Relaxed structures from a DFT study of gaseous Ru(MeCp)2; name: bis(methylcyclopentadienyl)ruthenium

They can include metastable forms and fragments. An ion may have rearranged or come apart. Learned potentials proposed many of the starting structures.

The cation of Ru(MeCp)2 (12 C, 14 H and 1 Ru atoms, charge +1, doublet), relaxed in ωB97X-D3(BJ):
27
pbc="F F F"
Ru 0.42 0.186 0.519
C -1.328 -0.472 1.708
C -1.836 0.381 0.681
C -2.831 0.006 -0.373
C -1.206 1.655 0.836
C -0.341 1.603 1.978
C -0.416 0.279 2.52
H -1.608 -1.516 1.856
H -2.679 0.588 -1.293
H -2.778 -1.066 -0.611
H -3.848 0.218 -0.005
H -1.376 2.523 0.2
H 0.248 2.43 2.373
H 0.104 -0.086 3.405
C 1.616 -1.473 -0.327
C 1.231 -0.649 -1.429
C 0.418 -1.073 -2.613
C 1.753 0.659 -1.185
C 2.49 0.637 0.044
C 2.404 -0.689 0.578
H 1.365 -2.527 -0.211
H 1.091 -1.439 -3.405
H -0.158 -0.232 -3.025
H -0.271 -1.889 -2.354
H 1.623 1.521 -1.84
H 3.035 1.474 0.478
H 2.875 -1.048 1.493
